Relaxed structures: Fm-3m CaF2(110) on R-3c TeO3(01-12)

4 cells of CaF2(110) on 3 of TeO3(01-12), with [001] along [01-1-1]; the film is strained by −4.5% and −4.6% in the plane and +4.1% along its normal. The learned potential PET-MAD placed the film on the substrate, for up to three pairs of terminations. DFT then relaxed up to 6 Å on each side of the interface, with the rest of the substrate held and the rest of the film rigid, and the same atoms of each slab alone.

The interface (40 Ca, 80 F, 108 O and 36 Te atoms), relaxed in r2SCAN+rVV10:
264
Lattice="0 5.1811 0 -14.6491 0 0 0 0 56" pbc="T T F"
O -12.841 4.127 7.154
O -7.958 4.127 7.154
O -3.075 4.127 7.154
O -11.181 2.418 8.326
O -6.298 2.418 8.326
O -1.415 2.418 8.326
O -10.513 5.045 8.428
O -5.63 5.045 8.428
O -0.747 5.045 8.428
Te -12.195 4.055 8.829
Te -7.312 4.055 8.829
Te -2.429 4.055 8.829
Te -9.78 1.45 9.178
Te -4.897 1.45 9.178
Te -0.014 1.45 9.178
O -13.001 0.573 9.463
O -8.118 0.573 9.463
O -3.235 0.573 9.463
O -13.738 3.06 9.558
O -8.855 3.06 9.558
O -3.972 3.06 9.558
O -11.514 3.898 10.696
O -6.631 3.898 10.696
O -1.748 3.898 10.696
O -10.563 1.294 10.862
O -5.68 1.294 10.862
O -0.796 1.294 10.862
O -13.081 2.102 12.037
O -8.198 2.102 12.037
O -3.315 2.102 12.037
O -13.793 4.711 12.021
O -8.91 4.711 12.021
O -4.027 4.711 12.021
Te -12.205 3.747 12.531
Te -7.322 3.747 12.531
Te -2.439 3.747 12.531
Te -14.645 1.151 12.61
Te -9.762 1.151 12.61
Te -4.879 1.151 12.61
O -11.33 0.186 13.086
O -6.447 0.186 13.086
O -1.564 0.186 13.086
O -10.644 2.777 13.086
O -5.761 2.777 13.086
O -0.878 2.777 13.086
O -13.963 1.013 14.361
O -9.08 1.013 14.361
O -4.197 1.013 14.361
O -12.894 3.604 14.361
O -8.011 3.604 14.361
O -3.128 3.604 14.361
O -11.33 1.84 15.636
O -6.447 1.84 15.636
O -1.564 1.84 15.636
O -10.644 4.431 15.636
O -5.761 4.431 15.636
O -0.878 4.431 15.636
Te -9.766 0.869 16.135
Te -4.883 0.869 16.135
Te 0 0.869 16.135
Te -12.208 3.459 16.135
Te -7.325 3.459 16.135
Te -2.442 3.459 16.135
O -13.772 2.487 16.634
O -8.889 2.487 16.634
O -4.005 2.487 16.634
O -13.085 5.078 16.634
O -8.202 5.078 16.634
O -3.319 5.078 16.634
O -10.453 0.724 17.909
O -5.57 0.724 17.909
O -0.687 0.724 17.909
O -11.521 3.314 17.909
O -6.638 3.314 17.909
O -1.755 3.314 17.909
O -13.085 1.551 19.184
O -8.202 1.551 19.184
O -3.319 1.551 19.184
O -13.772 4.141 19.184
O -8.889 4.141 19.184
O -4.005 4.141 19.184
Te -9.766 0.579 19.683
Te -4.883 0.579 19.683
Te 0 0.579 19.683
Te -12.208 3.17 19.683
Te -7.325 3.17 19.683
Te -2.442 3.17 19.683
O -10.644 2.198 20.182
O -5.761 2.198 20.182
O -0.878 2.198 20.182
O -11.33 4.788 20.182
O -6.447 4.788 20.182
O -1.564 4.788 20.182
O -13.963 0.434 21.457
O -9.08 0.434 21.457
O -4.197 0.434 21.457
O -12.894 3.025 21.457
O -8.011 3.025 21.457
O -3.128 3.025 21.457
O -11.33 1.261 22.732
O -6.447 1.261 22.732
O -1.564 1.261 22.732
O -10.644 3.852 22.732
O -5.761 3.852 22.732
O -0.878 3.852 22.732
Te -12.209 2.883 23.203
Te -7.324 2.883 23.206
Te -2.441 2.883 23.202
Te -9.769 0.288 23.279
Te -4.886 0.287 23.281
Te -0.004 0.288 23.275
O -13.767 1.922 23.743
O -4.001 1.925 23.743
O -8.876 1.917 23.761
O -13.075 4.494 23.763
O -8.191 4.491 23.769
O -3.307 4.492 23.765
O -11.455 2.736 24.956
O -6.564 2.736 24.965
O -1.675 2.742 24.95
O -10.439 0.142 25.095
O -5.559 0.134 25.098
O -0.688 0.143 25.083
O -13.146 0.991 26.242
O -3.354 0.994 26.218
O -8.237 0.987 26.324
O -13.866 3.47 26.311
O -4.076 3.464 26.336
O -8.941 3.486 26.355
Te -12.223 2.587 26.642
Te -2.426 2.58 26.64
Te -7.301 2.59 26.665
Te -0.02 5.156 26.942
Te -9.798 5.161 26.967
Te -4.864 5.163 26.96
O -11.477 4.173 27.326
O -1.681 4.166 27.339
O -10.82 1.616 27.446
O -1.027 1.601 27.447
O -6.527 4.162 27.393
O -5.894 1.597 27.462
O -13.977 5.046 28.575
O -4.137 5.089 28.58
O -9.247 5.045 28.659
F -12.437 1.206 30.775
F -1.522 1.201 30.763
F -12.437 3.787 30.772
F -1.522 3.787 30.764
F -8.77 1.227 30.911
F -5.203 1.218 30.884
F -8.772 3.764 30.902
F -5.202 3.769 30.877
Ca -14.307 5.087 30.903
Ca -10.588 5.088 30.898
Ca -3.373 5.086 30.905
Ca -6.992 5.085 31.027
Ca -1.495 2.496 32.75
F -14.308 1.17 32.806
F -10.652 1.161 32.837
F -3.317 1.164 32.831
Ca -12.47 2.496 32.754
Ca -8.819 2.494 32.84
Ca -5.151 2.495 32.823
F -14.308 3.822 32.806
F -10.65 3.83 32.834
F -3.318 3.827 32.831
F -6.982 1.168 32.911
F -6.983 3.821 32.907
F -12.486 1.241 34.806
F -8.826 1.232 34.839
F -5.14 1.234 34.834
F -1.484 1.241 34.803
F -1.484 3.75 34.803
F -12.485 3.75 34.805
F -8.826 3.758 34.838
F -5.14 3.756 34.834
Ca -14.309 5.086 34.82
Ca -10.659 5.086 34.831
Ca -3.31 5.086 34.83
Ca -6.982 5.086 34.863
F -14.309 1.164 36.815
F -10.646 1.164 36.815
F -6.984 1.164 36.815
F -3.322 1.164 36.815
Ca -12.477 2.495 36.814
Ca -8.815 2.495 36.814
Ca -5.153 2.495 36.814
Ca -1.49 2.495 36.814
F -14.308 3.826 36.814
F -10.646 3.826 36.814
F -6.984 3.826 36.814
F -3.322 3.826 36.814
F -12.477 1.236 38.812
F -8.815 1.236 38.812
F -5.153 1.236 38.812
F -1.49 1.236 38.812
F -12.477 3.754 38.812
F -8.815 3.754 38.812
F -5.153 3.754 38.812
F -1.49 3.754 38.812
Ca -14.309 5.086 38.812
Ca -10.646 5.086 38.812
Ca -6.984 5.086 38.812
Ca -3.322 5.086 38.812
F -14.309 1.164 40.81
F -10.646 1.164 40.81
F -6.984 1.164 40.81
F -3.322 1.164 40.81
Ca -12.477 2.495 40.81
Ca -8.815 2.495 40.81
Ca -5.153 2.495 40.81
Ca -1.49 2.495 40.81
F -14.308 3.826 40.81
F -10.646 3.826 40.81
F -6.984 3.826 40.81
F -3.322 3.826 40.81
F -12.477 1.236 42.807
F -8.815 1.236 42.807
F -5.153 1.236 42.807
F -1.49 1.236 42.807
F -12.477 3.754 42.808
F -8.815 3.754 42.808
F -5.153 3.754 42.808
F -1.49 3.754 42.808
Ca -14.309 5.086 42.808
Ca -10.646 5.086 42.808
Ca -6.984 5.086 42.808
Ca -3.322 5.086 42.808
F -14.307 1.16 44.814
F -10.645 1.16 44.814
F -6.983 1.16 44.814
F -3.321 1.16 44.814
Ca -12.477 2.495 44.787
Ca -8.814 2.495 44.787
Ca -5.152 2.495 44.787
Ca -1.49 2.495 44.787
F -14.308 3.829 44.812
F -10.645 3.829 44.812
F -6.983 3.829 44.812
F -3.321 3.829 44.812
F -12.476 1.232 46.783
F -8.814 1.232 46.783
F -5.152 1.232 46.783
F -1.489 1.232 46.783
F -12.476 3.757 46.781
F -8.814 3.757 46.781
F -5.152 3.757 46.781
F -1.489 3.757 46.781
Ca -14.307 5.085 46.874
Ca -10.645 5.085 46.874
Ca -6.983 5.085 46.874
Ca -3.321 5.085 46.874
Ca -12.474 2.494 48.65
Ca -8.812 2.494 48.65
Ca -5.15 2.494 48.65
Ca -1.488 2.494 48.65
F -14.306 1.206 48.837
F -10.643 1.206 48.837
F -6.981 1.206 48.837
F -3.319 1.206 48.837
F -14.305 3.782 48.827
F -10.643 3.782 48.827
F -6.981 3.782 48.827
F -3.318 3.782 48.827

The strained slab of Fm-3m CaF2(110) alone (40 Ca and 80 F atoms), relaxed in r2SCAN+rVV10:
120
Lattice="0 5.1811 0 -14.6491 0 0 0 0 32" pbc="T T F"
F -12.482 1.192 7.002
F -8.819 1.191 7.003
F -5.156 1.193 7.002
F -1.495 1.193 7.001
F -12.482 3.796 7.001
F -8.819 3.796 7.001
F -5.156 3.794 7
F -1.495 3.794 7
Ca -14.313 5.084 7.166
Ca -10.65 5.084 7.167
Ca -6.987 5.084 7.167
Ca -3.326 5.084 7.166
F -14.313 1.167 9.038
F -10.651 1.167 9.039
F -6.988 1.167 9.039
F -3.326 1.167 9.038
Ca -12.482 2.494 8.95
Ca -8.819 2.494 8.951
Ca -5.157 2.494 8.951
Ca -1.495 2.494 8.951
F -14.313 3.821 9.038
F -10.651 3.821 9.038
F -6.988 3.821 9.038
F -3.326 3.821 9.038
F -12.482 1.236 11.003
F -8.82 1.236 11.003
F -5.157 1.236 11.003
F -1.495 1.236 11.003
F -12.482 3.752 11.003
F -8.82 3.752 11.003
F -5.157 3.752 11.003
F -1.495 3.752 11.003
Ca -14.313 5.085 11.031
Ca -10.651 5.085 11.031
Ca -6.988 5.085 11.031
Ca -3.326 5.085 11.031
F -14.313 1.163 13.003
F -10.651 1.163 13.003
F -6.989 1.163 13.003
F -3.327 1.163 13.003
Ca -12.482 2.494 13.003
Ca -8.82 2.494 13.003
Ca -5.158 2.494 13.003
Ca -1.495 2.494 13.003
F -14.313 3.825 13.003
F -10.651 3.825 13.003
F -6.989 3.825 13.003
F -3.327 3.825 13.003
F -12.482 1.234 15.001
F -8.82 1.234 15.001
F -5.158 1.234 15.001
F -1.495 1.234 15.001
F -12.482 3.753 15.001
F -8.82 3.753 15.001
F -5.158 3.753 15.001
F -1.495 3.753 15.001
Ca -14.313 5.085 15.001
Ca -10.651 5.085 15.001
Ca -6.989 5.085 15.001
Ca -3.327 5.085 15.001
F -14.313 1.163 16.999
F -10.651 1.163 16.999
F -6.989 1.163 16.999
F -3.327 1.163 16.999
Ca -12.482 2.494 16.999
Ca -8.82 2.494 16.999
Ca -5.158 2.494 16.999
Ca -1.495 2.494 16.999
F -14.313 3.825 16.998
F -10.651 3.825 16.998
F -6.989 3.825 16.998
F -3.327 3.825 16.998
F -12.482 1.234 18.996
F -8.82 1.234 18.996
F -5.158 1.234 18.996
F -1.495 1.234 18.996
F -12.482 3.753 18.997
F -8.82 3.753 18.997
F -5.158 3.753 18.997
F -1.495 3.753 18.997
Ca -14.313 5.085 18.997
Ca -10.651 5.085 18.997
Ca -6.989 5.085 18.997
Ca -3.327 5.085 18.997
F -14.312 1.159 21.003
F -10.65 1.159 21.003
F -6.988 1.159 21.003
F -3.326 1.159 21.003
Ca -12.482 2.494 20.976
Ca -8.819 2.494 20.976
Ca -5.157 2.494 20.976
Ca -1.495 2.494 20.976
F -14.313 3.828 21.001
F -10.65 3.828 21.001
F -6.988 3.828 21.001
F -3.326 3.828 21.001
F -12.481 1.231 22.971
F -8.819 1.231 22.971
F -5.157 1.231 22.971
F -1.494 1.231 22.971
F -12.481 3.756 22.97
F -8.819 3.756 22.97
F -5.157 3.756 22.97
F -1.494 3.756 22.97
Ca -14.312 5.084 23.063
Ca -10.65 5.084 23.063
Ca -6.988 5.084 23.063
Ca -3.325 5.084 23.063
Ca -12.479 2.493 24.838
Ca -8.817 2.493 24.838
Ca -5.155 2.493 24.838
Ca -1.492 2.493 24.838
F -14.311 1.205 25.026
F -10.648 1.205 25.026
F -6.986 1.205 25.026
F -3.324 1.205 25.026
F -14.31 3.781 25.016
F -10.648 3.781 25.016
F -6.985 3.781 25.016
F -3.323 3.781 25.016
